Relaxed point defects in BaTe2O6 (Cmcm)

Each is one defect in a periodic cell, named by the atoms that it adds and removes. Nearby atoms may have rearranged, and its site needn't be the most stable one. Unless it was free, the lattice is the bulk crystal's, which may come from another functional.

Sb in place of one Te atom (Ba8O48SbTe15, atomic moments summing to 0.8 μB), loosely relaxed in r2SCAN:
72
Lattice="2.7991 -6.435 7.3631 2.7991 -6.435 -7.3631 8.3972 6.435 0" pbc="T T T"
O 4.198 -5.09 -6.964
Te 5.578 -5.165 -5.533
O 5.621 -3.362 -5.456
Ba 8.484 -2.734 -5.523
O 11.158 -0.675 -5.49
O 4.155 -5.137 -4.063
O 6.983 -5.149 -4.003
O 9.915 1.319 -4.009
Te 11.199 -0.068 -3.693
Te 5.606 -0.003 -3.681
O 4.263 -1.323 -3.416
O 4.145 -7.818 -3.348
O 7.089 -7.83 -3.303
O 6.902 -1.366 -3.282
O 9.869 -1.392 -3.306
O 2.853 -5.861 -1.862
O 8.371 -5.837 -1.862
O 2.822 -2.935 -1.936
Ba 8.393 2.821 -1.887
O 5.611 -9.368 -1.788
Te 5.61 -7.539 -1.807
Ba 5.593 -3.6 -1.806
Ba 11.223 -3.639 -1.802
O 8.384 -2.935 -1.79
Te 2.763 -1.105 -1.846
Te 8.395 -1.107 -1.81
O 5.511 0.595 -1.82
O 9.692 -7.824 -0.393
O 1.366 -1.409 -0.358
O 4.261 -1.382 -0.351
O 4.127 -7.792 -0.313
O 7.056 -7.757 -0.278
O 9.892 -1.363 -0.326
O 6.917 -1.346 -0.282
Te 2.803 -6.437 -0.004
Te 8.424 -6.44 -0.006
Te 5.566 -0.031 0.003
Sb 8.393 6.394 -0.002
O 4.121 -5.082 0.313
O 9.787 -5.115 0.277
O 9.856 1.335 0.307
O 7.128 -5.074 0.354
O 12.676 -5.051 0.377
O 4.211 1.337 0.358
O 6.85 1.341 0.353
O 8.539 -7.011 1.834
Te 11.246 -5.356 1.818
Te 5.616 -5.342 1.828
O 5.605 -3.513 1.809
Ba 2.802 -2.842 1.813
O 5.41 -0.616 1.835
O 11.202 -0.584 1.84
Te 8.38 1.083 1.829
O 8.377 2.909 1.809
Ba 5.52 -9.208 1.874
O 11.183 -3.525 1.906
Ba 8.43 -2.846 1.899
O 4.12 -5.061 3.313
O 7.093 -5.074 3.313
O 6.835 1.362 3.284
O 9.849 1.356 3.329
O 9.743 -5.108 3.403
Te 2.8 -6.406 3.685
Te 5.582 -0.036 3.672
O 6.939 -1.33 3.925
O 4.12 -7.768 3.991
O 9.892 -1.337 4.01
Ba 5.606 -3.624 5.445
O 8.368 -2.937 5.416
O 2.831 -5.806 5.497
Te 8.425 -1.109 5.524
O 9.815 -1.408 6.997

Sb in place of one Te atom (Ba8O48SbTe15, charge +2, atomic moments summing to 0.8 μB), loosely relaxed in r2SCAN:
72
Lattice="2.7991 -6.435 7.3631 2.7991 -6.435 -7.3631 8.3972 6.435 0" pbc="T T T"
O 4.311 -5.171 -6.893
Te 5.584 -4.924 -5.504
Ba 8.552 -2.695 -5.532
O 11.196 -0.718 -5.51
O 5.604 -3.145 -5.447
O 4.248 -5.19 -4.14
O 6.874 -5.22 -4.094
O 9.982 1.32 -4.057
Te 11.203 -0.1 -3.706
O 4.14 -7.84 -3.359
O 4.185 -1.263 -3.368
O 9.839 -1.385 -3.332
O 6.823 -1.349 -3.235
O 2.878 -5.878 -1.887
O 8.302 -5.832 -1.897
O 2.844 -3.099 -1.947
Te 2.782 -1.297 -1.865
Ba 8.333 2.765 -1.876
O 5.616 -9.379 -1.785
Te 5.606 -7.553 -1.801
Ba 11.199 -3.63 -1.817
O 8.372 -2.933 -1.804
Te 8.385 -1.11 -1.816
O 5.393 0.639 -1.78
Ba 5.682 -3.664 -1.727
O 9.693 -7.802 -0.397
O 1.414 -1.41 -0.406
O 4.195 -1.36 -0.371
O 4.119 -7.804 -0.323
O 7.048 -7.746 -0.273
O 6.874 -1.354 -0.305
O 9.879 -1.351 -0.33
Te 2.808 -6.439 -0.009
Te 8.416 -6.43 -0.008
Te 5.553 -0.034 0.012
Sb 8.405 6.387 -0.004
O 4.127 -5.091 0.308
O 7.128 -5.053 0.343
O 9.792 -5.115 0.261
O 9.857 1.326 0.321
O 12.718 -5.046 0.386
O 6.812 1.344 0.357
O 4.134 1.307 0.473
Ba 5.433 -9.152 1.8
Te 5.622 -5.329 1.815
Te 11.256 -5.34 1.807
O 5.6 -3.502 1.792
O 5.395 -0.668 1.815
Te 8.38 1.081 1.829
O 8.377 2.902 1.818
O 8.5 -6.954 1.86
O 11.189 -3.517 1.898
Ba 2.802 -2.877 1.888
Ba 8.447 -2.842 1.883
O 11.242 -0.594 1.858
O 6.76 1.36 3.245
O 4.125 -5.049 3.312
O 7.092 -5.036 3.323
O 9.837 1.34 3.353
O 9.769 -5.1 3.452
Te 2.818 -6.386 3.7
Te 8.395 -6.384 3.704
Te 5.581 -0.077 3.654
O 6.96 -1.333 3.918
O 4.193 -7.745 4.023
O 4.29 -1.42 4.041
O 9.961 -1.344 4.055
Ba 5.626 -3.592 5.398
O 8.379 -2.936 5.433
O 2.936 -5.786 5.518
Te 8.437 -1.112 5.529
O 9.844 -1.411 6.991

Mo in place of one Te atom (Ba8MoO48Te15), loosely relaxed in r2SCAN:
72
Lattice="2.7991 -6.435 7.3631 2.7991 -6.435 -7.3631 8.3972 6.435 0" pbc="T T T"
O 4.161 -5.118 -7.037
Te 5.58 -5.34 -5.546
O 5.606 -3.509 -5.495
Ba 8.364 -2.826 -5.507
O 11.222 -0.51 -5.527
O 4.124 -5.085 -4.01
O 7.077 -5.092 -4.012
O 9.873 1.345 -4.007
Te 2.805 -6.435 -3.671
Te 8.394 -6.433 -3.683
Te 5.597 -0.003 -3.683
O 4.284 -1.353 -3.355
O 6.924 -1.35 -3.35
O 9.877 -1.349 -3.359
O 4.122 -7.792 -3.35
O 7.079 -7.793 -3.344
Ba 5.599 -3.623 -1.866
O 2.811 -2.935 -1.881
Ba 8.394 2.829 -1.862
O 5.599 -9.364 -1.828
Te 5.602 -7.534 -1.837
O 2.807 -5.832 -1.837
O 8.397 -5.834 -1.84
Ba 11.172 -3.617 -1.842
O 8.402 -2.915 -1.848
Te 2.79 -1.105 -1.837
Te 8.391 -1.086 -1.843
O 5.59 0.599 -1.841
O 1.346 -1.33 -0.35
O 4.115 -7.791 -0.331
O 7.072 -7.785 -0.325
O 9.711 -7.799 -0.339
O 4.272 -1.353 -0.326
O 6.918 -1.351 -0.343
O 9.87 -1.346 -0.336
Te 8.4 -6.439 -0.001
Te 5.596 -0.001 -0.001
Te 11.195 0 0
Mo 8.391 6.424 -0.001
O 4.123 -5.091 0.333
O 7.08 -5.089 0.34
O 9.725 -5.087 0.322
O 6.921 1.348 0.324
O 4.28 1.356 0.333
O 9.879 1.357 0.329
O 12.665 -5.112 0.357
O 8.413 -7.04 1.838
Te 5.602 -5.352 1.84
Te 11.201 -5.336 1.839
O 5.595 -3.523 1.842
Ba 2.823 -2.818 1.834
O 5.606 -0.607 1.838
O 11.183 -0.604 1.837
Te 8.392 1.1 1.835
O 8.395 2.929 1.828
Ba 5.599 -9.269 1.859
O 11.183 -3.506 1.874
Ba 8.39 -2.817 1.851
O 7.071 -5.09 3.347
O 6.918 1.355 3.344
O 4.118 -5.088 3.352
O 9.712 -5.087 3.351
O 9.872 1.357 3.356
Te 11.19 0 3.671
O 4.116 -7.786 4.005
O 6.922 -1.342 4.009
O 9.865 -1.349 4.008
O 2.794 -5.926 5.527
Ba 5.605 -3.624 5.519
O 8.387 -2.932 5.491
Te 8.394 -1.102 5.521
O 9.852 -1.319 7.027

Mo in place of one Te atom (Ba8MoO48Te15, charge +2), loosely relaxed in r2SCAN:
72
Lattice="2.7991 -6.435 7.3631 2.7991 -6.435 -7.3631 8.3972 6.435 0" pbc="T T T"
O 4.136 -5.102 -7.041
Te 5.627 -5.353 -5.523
O 5.594 -3.525 -5.519
Ba 8.414 -2.829 -5.522
O 11.277 -0.617 -5.523
O 7.127 -5.062 -4.057
O 4.135 -5.102 -4.004
O 9.863 1.321 -4.015
Te 2.811 -6.442 -3.669
Te 8.399 -6.445 -3.669
Te 5.573 -0.044 -3.702
O 7.021 -7.754 -3.431
O 4.275 -1.392 -3.366
O 6.931 -1.341 -3.375
O 9.884 -1.346 -3.35
O 4.111 -7.811 -3.328
Ba 5.624 -3.617 -2.034
O 5.624 -9.382 -1.853
Te 5.605 -7.557 -1.856
Ba 11.196 -3.629 -1.857
O 8.395 -2.933 -1.883
Te 8.381 -1.106 -1.863
O 5.436 0.605 -1.886
O 2.887 -5.834 -1.799
O 8.234 -5.831 -1.795
O 2.824 -2.945 -1.826
Te 2.804 -1.12 -1.827
Ba 8.395 2.808 -1.822
O 1.309 -1.375 -0.357
O 6.857 -1.393 -0.424
O 4.121 -7.833 -0.315
O 7.073 -7.827 -0.315
O 9.729 -7.779 -0.308
O 9.855 -1.37 -0.343
O 4.218 -1.315 -0.247
Te 8.372 -6.479 0.022
Te 11.203 -0.068 0.013
Te 0.011 -0.005 -0.012
Te 5.6 -0.01 -0.014
O 6.992 1.292 0.248
O 12.661 -5.112 0.333
O 9.611 -5.072 0.367
O 9.975 1.345 0.375
O 4.328 1.376 0.377
O 4.271 -5.256 0.513
O 6.908 -5.22 0.507
Ba 5.604 -9.31 1.842
O 8.396 -7.098 1.841
Te 11.189 -5.368 1.843
Mo 5.582 -4.893 1.84
O 11.197 -3.544 1.845
O 5.558 -3.21 1.841
Ba 2.517 -2.684 1.839
Ba 8.651 -2.704 1.844
O 11.103 -0.704 1.841
O 5.771 -0.546 1.84
Te 8.398 1.06 1.839
O 8.369 2.885 1.834
O 4.27 -5.255 3.167
O 6.907 -5.219 3.174
O 9.609 -5.072 3.314
O 9.972 1.346 3.309
O 6.994 1.292 3.434
Te 11.202 -0.067 3.668
O 4.122 -7.831 3.996
O 9.857 -1.369 4.026
O 6.859 -1.391 4.105
O 2.887 -5.833 5.48
Te 8.382 -1.104 5.546
O 8.397 -2.931 5.562
Ba 5.625 -3.615 5.712
O 9.883 -1.343 7.032

Mo in place of one Te atom (Ba8MoO48Te15, charge -2), loosely relaxed in r2SCAN:
72
Lattice="2.7991 -6.435 7.3631 2.7991 -6.435 -7.3631 8.3972 6.435 0" pbc="T T T"
O 4.148 -5.065 -7.039
Ba 8.332 -2.773 -5.556
Te 5.601 -5.326 -5.513
O 5.59 -3.494 -5.51
O 11.296 -0.551 -5.512
O 4.172 -5.068 -3.987
O 7.081 -5.039 -4.05
O 9.932 1.356 -3.91
Te 8.416 -6.384 -3.701
Te 2.836 -6.417 -3.644
O 4.12 -7.779 -3.361
O 7.097 -7.731 -3.367
O 4.245 -1.355 -3.372
O 9.878 -1.327 -3.373
O 6.86 -1.368 -3.208
O 5.54 -9.42 -1.978
O 8.459 -5.797 -1.903
Ba 11.19 -3.601 -1.888
Ba 5.581 -3.55 -1.902
Te 2.717 -1.146 -1.889
Te 8.399 -1.071 -1.853
O 5.359 0.639 -1.887
Te 5.687 -7.61 -1.777
O 2.996 -5.831 -1.793
O 8.401 -2.905 -1.846
Ba 8.374 2.823 -1.824
O 2.869 -2.96 -1.696
O 9.932 -1.372 -0.46
O 7.115 -8.045 -0.442
O 9.705 -7.711 -0.353
O 1.259 -1.332 -0.35
O 6.922 -1.274 -0.369
O 4.152 -7.811 -0.29
O 4.257 -1.309 -0.277
Te 5.575 -12.81 0.017
Te 2.829 -6.457 0.025
Te 5.565 0.038 -0.029
Te 8.338 -6.423 0.054
O 6.859 1.394 0.22
O 9.872 1.32 0.258
O 9.841 -4.996 0.407
O 12.686 -5 0.432
O 4.251 1.4 0.352
O 4.081 -5.053 0.517
O 6.532 -3.978 0.673
O 8.331 2.975 1.629
Mo 5.612 -4.94 1.84
Ba 2.517 -2.677 1.813
Ba 8.717 -2.648 1.828
O 10.898 -0.721 1.768
O 5.624 -0.563 1.826
Te 8.396 1.146 1.82
Ba 5.596 -9.288 1.893
O 8.701 -7.146 1.925
O 5.596 -6.675 1.859
Te 11.181 -5.322 1.858
O 11.244 -3.497 2.056
O 4.676 -3.996 3
O 7.148 -5.03 3.143
O 6.918 1.433 3.275
O 9.745 1.45 3.262
O 9.745 -5.121 3.454
Te 2.857 -6.407 3.638
Te 8.379 -6.447 3.662
O 6.983 -1.285 3.959
O 9.888 -1.263 4.043
O 4.093 -8.013 4.141
O 8.408 -2.841 5.539
Te 8.394 -1.01 5.524
O 2.704 -5.799 5.587
Ba 5.678 -3.579 5.594
O 9.788 -1.249 7.118

Mo in place of one Te atom (Ba8MoO48Te15, charge -1, atomic moments summing to 0.9 μB), loosely relaxed in r2SCAN:
72
Lattice="2.7991 -6.435 7.3631 2.7991 -6.435 -7.3631 8.3972 6.435 0" pbc="T T T"
O 4.136 -4.976 -6.929
Te 5.541 -5.282 -5.556
Ba 8.445 -2.8 -5.506
O 10.985 -0.58 -5.487
O 5.689 -3.464 -5.41
O 4.073 -5.062 -4.051
O 7.058 -5.121 -3.892
O 9.818 1.325 -3.936
Te 5.606 0.006 -3.681
Te 11.179 -0.013 -3.686
O 4.165 -7.761 -3.415
O 6.97 -1.311 -3.397
O 7.106 -7.816 -3.295
O 4.322 -1.368 -3.293
O 9.904 -1.388 -3.245
Te 5.606 -7.543 -1.866
Ba 5.603 -3.614 -1.894
O 5.562 -9.368 -1.828
O 2.882 -5.85 -1.843
O 8.566 -5.863 -1.83
Ba 11.159 -3.623 -1.802
O 2.766 -2.93 -1.838
O 8.353 -2.916 -1.794
Te 2.807 -1.104 -1.835
Te 8.404 -1.09 -1.81
O 5.73 0.604 -1.845
Ba 8.362 2.814 -1.85
O 7.117 -7.811 -0.382
O 4.32 -1.357 -0.393
O 4.134 -7.773 -0.297
O 9.882 -1.351 -0.335
O 6.951 -1.295 -0.255
O 9.775 -7.783 -0.243
O 1.431 -1.242 -0.235
Te 8.42 -6.455 -0.001
Te 2.805 -6.43 0
Mo 0.009 0 0
Te 5.589 0.03 0.002
O 4.229 1.354 0.239
O 12.587 -5.165 0.255
O 4.127 -5.075 0.334
O 7.063 -5.124 0.261
O 9.872 1.347 0.295
O 9.696 -5.07 0.385
O 6.887 1.391 0.385
Ba 5.632 -9.246 1.828
O 8.284 -7.029 1.846
Te 5.604 -5.337 1.81
Te 11.212 -5.321 1.827
O 5.654 -3.51 1.796
O 11.233 -3.493 1.849
Ba 2.85 -2.803 1.798
O 5.442 -0.564 1.83
O 11.125 -0.576 1.842
O 8.448 2.943 1.83
Ba 8.407 -2.811 1.887
Te 8.401 1.117 1.865
O 4.105 -5.039 3.247
O 9.684 -5.057 3.295
O 6.904 1.39 3.298
O 7.035 -5.119 3.4
O 9.844 1.335 3.415
Te 2.828 -6.413 3.684
Te 5.604 0.005 3.681
O 4.191 -7.751 3.936
O 6.951 -1.306 3.894
O 9.934 -1.363 4.053
O 8.322 -2.96 5.415
O 3.019 -5.848 5.49
Ba 5.559 -3.626 5.509
Te 8.461 -1.141 5.552
O 9.867 -1.437 6.934

Mo in place of one Te atom (Ba8MoO48Te15, charge +1, atomic moments summing to 0.9 μB), loosely relaxed in r2SCAN:
72
Lattice="2.7991 -6.435 7.3631 2.7991 -6.435 -7.3631 8.3972 6.435 0" pbc="T T T"
O 4.137 -5.1 -7.046
Te 5.622 -5.342 -5.523
O 5.588 -3.516 -5.52
Ba 8.394 -2.824 -5.521
O 11.271 -0.608 -5.522
O 7.119 -5.056 -4.052
O 4.134 -5.099 -3.999
O 9.864 1.328 -4.013
Te 2.805 -6.439 -3.669
Te 8.402 -6.435 -3.668
O 7.029 -7.748 -3.432
O 6.926 -1.335 -3.364
O 9.872 -1.343 -3.358
O 4.107 -7.804 -3.332
O 4.285 -1.419 -3.341
Ba 5.627 -3.643 -1.952
O 5.624 -9.394 -1.889
Ba 11.192 -3.622 -1.856
O 8.395 -2.925 -1.87
Te 8.379 -1.096 -1.861
O 5.476 0.604 -1.878
Te 5.604 -7.569 -1.84
O 2.851 -5.839 -1.807
O 8.263 -5.834 -1.804
O 2.823 -2.959 -1.791
Te 2.806 -1.135 -1.842
Ba 8.393 2.813 -1.823
O 6.872 -1.384 -0.403
O 4.106 -7.864 -0.342
O 7.076 -7.848 -0.332
O 9.719 -7.775 -0.32
O 1.307 -1.371 -0.349
O 9.856 -1.353 -0.343
O 4.229 -1.31 -0.249
Te 8.358 -6.469 0.022
Te 11.218 -0.055 0.016
Te 5.603 0 -0.015
O 12.665 -5.107 0.33
O 6.987 1.307 0.252
O 4.282 -5.291 0.418
O 6.928 -5.233 0.427
O 9.64 -5.081 0.364
O 4.321 1.381 0.37
O 9.96 1.35 0.381
Ba 5.607 -9.321 1.841
O 8.403 -7.111 1.842
Te 11.176 -5.366 1.841
Mo 5.585 -4.865 1.84
O 11.202 -3.54 1.839
O 5.558 -3.182 1.841
Ba 2.533 -2.689 1.844
Ba 8.652 -2.703 1.838
O 11.103 -0.711 1.84
O 5.759 -0.528 1.84
Te 8.413 1.068 1.84
O 8.369 2.895 1.84
O 4.266 -5.279 3.252
O 6.912 -5.247 3.264
O 9.631 -5.077 3.308
O 9.951 1.347 3.31
O 6.988 1.306 3.433
Te 8.359 -6.471 3.66
Te 11.216 -0.054 3.664
O 4.111 -7.858 4.016
O 9.858 -1.356 4.026
O 6.871 -1.383 4.086
O 2.859 -5.842 5.489
Te 8.378 -1.099 5.544
Ba 5.624 -3.642 5.63
O 8.394 -2.928 5.551
O 9.873 -1.343 7.038
Te 2.806 -6.439 7.352

Mo in place of one Te atom (Ba8MoO48Te15, charge -4), loosely relaxed in r2SCAN:
72
Lattice="2.7991 -6.435 7.3631 2.7991 -6.435 -7.3631 8.3972 6.435 0" pbc="T T T"
Te 5.597 -5.348 -5.621
O 5.581 -3.519 -5.648
Ba 8.299 -2.763 -5.558
O 11.337 -0.53 -5.536
O 7.076 -5.025 -4.129
O 4.183 -5.089 -4.042
O 9.733 -5.019 -3.983
O 9.934 1.347 -3.878
Te 2.85 -6.431 -3.671
Te 8.381 -6.368 -3.67
Te 5.582 -0.119 -3.744
O 4.137 -7.8 -3.366
O 9.895 -1.349 -3.409
O 7.075 -7.731 -3.339
O 4.19 -1.899 -3.253
O 6.867 -1.459 -3.226
Te 2.783 -1.367 -2.025
O 5.562 -9.397 -1.884
O 8.253 -5.764 -1.878
Ba 5.568 -3.706 -1.887
Ba 11.286 -3.606 -1.904
Ba 8.3 2.767 -1.918
Te 5.656 -7.574 -1.773
O 3.036 -5.852 -1.823
O 8.418 -2.927 -1.807
Te 8.417 -1.097 -1.849
O 5.807 0.608 -1.786
O 2.73 -3.065 -1.323
O 9.626 -7.721 -0.514
O 9.999 -1.381 -0.522
O 1.063 -1.342 -0.465
O 7.061 -7.959 -0.371
O 4.174 -7.793 -0.257
O 4.443 -1.382 -0.342
O 7.163 -1.169 -0.177
Te 2.837 -6.425 0.02
Te 13.925 -6.354 -0.017
Te 5.645 0.018 -0.005
Te 8.347 -6.415 0.109
O 6.997 -11.556 0.187
O 9.758 1.261 0.207
O 9.931 -5.038 0.319
O 4.233 1.324 0.259
O 4.043 -5.087 0.506
O 12.785 -4.907 0.486
O 6.812 1.471 0.457
O 6.389 -3.838 0.63
Ba 2.507 -2.731 1.495
Ba 5.603 -9.192 1.83
O 8.918 -7.275 1.812
Ba 8.708 -2.63 1.771
O 10.872 -0.701 1.76
Te 8.369 1.134 1.844
O 8.366 2.97 1.772
Te 11.2 -5.311 1.858
O 5.583 -0.571 1.865
Mo 5.702 -4.679 2.043
O 11.25 -3.477 2.011
O 5.855 -6.436 2.099
O 4.34 -3.991 2.963
O 6.978 -4.233 3.214
O 9.772 -5.14 3.325
O 9.832 1.404 3.255
Te 2.832 -6.422 3.639
O 6.941 -1.269 3.996
O 9.908 -1.321 4.038
O 4.169 -8.216 4.074
Te 8.368 -0.993 5.534
Ba 5.62 -3.506 5.562
O 8.433 -2.825 5.585
O 10.854 0.667 5.57
O 9.619 -1.127 7.238

Mo in place of one Te atom (Ba8MoO48Te15, charge -3, atomic moments summing to 0.9 μB), loosely relaxed in r2SCAN:
72
Lattice="2.7991 -6.435 7.3631 2.7991 -6.435 -7.3631 8.3972 6.435 0" pbc="T T T"
O 4.155 -5.047 -7.056
Ba 8.322 -2.774 -5.57
Te 5.591 -5.317 -5.538
O 5.582 -3.487 -5.513
O 11.264 -0.522 -5.522
O 7.077 -5.034 -4.061
O 4.157 -5.064 -4.003
O 9.922 1.365 -3.9
Te 2.829 -6.415 -3.653
Te 8.408 -6.371 -3.686
Te 5.587 -0.087 -3.721
O 4.118 -7.778 -3.383
O 7.099 -7.729 -3.357
O 9.872 -1.329 -3.385
O 4.229 -1.608 -3.265
O 6.874 -1.418 -3.207
O 5.537 -9.415 -1.964
O 8.399 -5.782 -1.888
Ba 5.562 -3.615 -1.893
Ba 11.22 -3.594 -1.891
Te 2.743 -1.209 -1.915
Te 5.674 -7.603 -1.781
O 2.997 -5.84 -1.807
O 8.415 -2.912 -1.811
Te 8.407 -1.08 -1.844
O 5.44 0.62 -1.848
Ba 8.353 2.816 -1.831
O 2.795 -3 -1.515
O 9.963 -1.369 -0.484
O 7.097 -8.031 -0.433
O 9.688 -7.718 -0.43
O 1.217 -1.306 -0.357
O 4.165 -7.81 -0.283
O 4.279 -1.31 -0.258
O 6.972 -1.241 -0.321
Te 5.566 -12.783 0
Te 2.845 -6.436 0.028
Te 5.575 0.044 -0.014
Te 8.342 -6.427 0.073
O 9.818 1.293 0.24
O 6.846 1.424 0.283
O 9.851 -5.013 0.392
O 12.703 -4.962 0.408
O 4.242 1.404 0.352
O 4.061 -5.082 0.518
O 6.439 -3.894 0.613
Ba 2.521 -2.704 1.68
O 8.337 2.974 1.669
Ba 8.706 -2.64 1.792
O 10.887 -0.733 1.759
O 5.628 -0.552 1.844
Te 8.392 1.14 1.826
Ba 5.586 -9.228 1.851
O 8.831 -7.233 1.855
Te 11.185 -5.317 1.867
O 5.75 -6.556 1.978
Mo 5.708 -4.801 1.953
O 11.243 -3.486 2.022
O 4.51 -3.968 2.963
O 7.104 -4.59 3.148
O 6.925 1.436 3.314
O 9.777 1.429 3.251
O 9.791 -5.153 3.42
Te 2.868 -6.42 3.62
O 6.973 -1.275 3.969
O 9.906 -1.28 4.041
O 4.122 -8.077 4.128
Ba 5.677 -3.551 5.53
O 8.424 -2.831 5.54
Te 8.398 -0.998 5.518
O 2.693 -5.788 5.565
O 9.759 -1.217 7.124

P in place of one O atom (Ba8O47PTe16, charge -1), loosely relaxed in r2SCAN:
72
Lattice="2.7991 -6.435 7.3631 2.7991 -6.435 -7.3631 8.3972 6.435 0" pbc="T T T"
Te 5.59 -5.281 -5.492
Ba 8.419 -2.812 -5.467
O 11.016 -0.637 -5.521
O 5.742 -3.468 -5.105
O 4.058 -5.108 -3.966
O 9.836 1.32 -3.978
O 7.234 -5.035 -3.84
Te 5.568 -0.013 -3.663
Te 11.157 -0.035 -3.689
O 4.1 -7.796 -3.419
O 9.846 -1.394 -3.307
O 4.249 -1.329 -3.335
O 6.913 -1.344 -3.301
O 5.619 -9.37 -2.081
Ba 5.61 -3.608 -2.016
Te 5.644 -7.559 -1.915
O 2.746 -5.899 -1.839
O 8.67 -5.859 -1.794
Ba 11.222 -3.667 -1.823
O 2.823 -2.891 -1.837
O 8.391 -2.94 -1.768
Te 8.377 -1.115 -1.809
O 5.355 0.603 -1.822
Ba 8.415 2.787 -1.764
Te 2.741 -1.061 -1.706
O 7.153 -7.832 -0.456
O 4.144 -7.86 -0.408
O 6.784 -1.388 -0.423
O 7.125 4.977 -0.397
O 1.32 -1.385 -0.293
O 9.874 -1.377 -0.252
O 9.826 -7.773 -0.243
O 4.143 -1.239 -0.157
Te 2.848 -6.497 -0.018
Te 8.427 -6.488 0.01
Te 13.902 -6.438 -0.013
Te 5.578 0.039 0.02
P 6.902 -10.948 0.121
O 7.02 -5.172 0.242
O 4.193 -5.143 0.248
O 7.017 1.284 0.169
O 12.357 -5.258 0.255
O 9.971 1.317 0.344
O 9.616 -5.056 0.483
O 4.414 1.467 0.506
O 8.406 2.911 1.676
Te 5.608 -5.387 1.753
O 5.577 -3.555 1.846
Ba 8.389 -2.819 1.789
O 11.415 -0.639 1.828
O 5.785 -0.549 1.849
Te 8.443 1.083 1.777
O 8.355 -7.078 1.851
Te 11.126 -5.383 1.88
O 11.158 -3.549 1.928
Ba 2.79 -2.818 1.885
Ba 5.412 -9.165 2.251
O 7.113 -5.081 3.231
O 9.934 1.403 3.178
O 4.155 -5.159 3.396
O 7.068 1.371 3.358
O 9.701 -5.112 3.477
Te 11.161 0 3.655
Te 5.697 0.056 3.698
O 9.754 -1.288 3.81
O 4.364 -1.307 3.982
O 6.977 -1.339 3.985
O 3.974 -7.807 4.193
Ba 5.774 -3.55 5.066
O 8.44 -2.934 5.442
O 10.841 0.569 5.445
Te 8.443 -1.106 5.498

P in place of one O atom (Ba8O47PTe16, charge +1), loosely relaxed in r2SCAN:
72
Lattice="2.7991 -6.435 7.3631 2.7991 -6.435 -7.3631 8.3972 6.435 0" pbc="T T T"
O 5.419 -3.502 -5.628
Ba 8.446 -2.773 -5.613
Te 5.579 -5.293 -5.446
O 10.935 -0.759 -5.341
O 4.018 -5.067 -4.08
O 6.875 -5.168 -3.968
O 9.799 1.307 -3.907
Te 8.397 -6.45 -3.659
Te 5.697 -0.133 -3.665
Te 11.153 -0.017 -3.613
O 4.27 -7.632 -3.381
O 4.252 -1.318 -3.412
O 7.147 -7.835 -3.159
O 6.919 -1.489 -3.097
O 9.942 -1.406 -3.076
O 5.364 -9.469 -2.2
O 2.889 -2.978 -1.966
O 8.56 -5.73 -1.915
Te 5.53 -7.538 -1.801
O 2.818 -5.76 -1.809
Ba 10.939 -3.73 -1.828
Te 2.794 -1.161 -1.804
O 5.486 0.574 -1.846
Ba 5.638 -3.616 -1.728
Te 8.391 -1.078 -1.668
Ba 8.468 2.739 -1.745
O 8.415 -2.905 -1.536
P 6.048 -10.159 -0.852
O 3.968 -7.836 -0.551
O 9.86 -7.881 -0.507
O 6.496 -8.665 -0.345
O 1.402 -1.605 -0.269
O 4.264 -1.38 -0.321
O 6.883 -1.327 -0.201
O 7.068 5.052 -0.245
O 9.809 -1.217 -0.131
O 4.827 -10.562 0.014
Te 8.45 -6.547 -0.016
Te 2.836 -6.393 0.03
Te 5.55 0.012 0.031
Te 0.116 -0.218 0.084
O 4.241 -5.102 0.282
O 6.88 1.346 0.306
O 9.707 -5.152 0.376
O 7.008 -4.892 0.352
O 4.238 1.364 0.374
O 9.978 1.43 0.413
Ba 8.403 -2.795 1.744
O 3.117 -7.025 1.819
Te 5.738 -5.325 1.754
Te 8.425 1.122 1.836
O 8.368 2.946 1.812
O 8.931 -7.143 1.948
O 11.147 -3.509 1.892
O 5.342 -0.607 1.888
Te 11.13 -5.32 1.963
Ba 2.907 -2.897 2.016
O 5.597 -3.522 2.105
Ba 5.409 -9.185 2.288
O 7.376 -5.13 3.161
O 6.784 1.396 3.205
O 9.908 1.377 3.251
O 9.96 -5.265 3.521
O 4.176 -5.172 3.496
Te 2.81 -6.447 3.677
O 9.801 -1.286 3.73
O 6.994 -1.307 3.921
O 4.017 -7.869 4.17
Ba 6.114 -3.734 5.134
O 8.62 -2.922 5.338
Te 8.488 -1.093 5.428
O 10.938 0.405 5.51
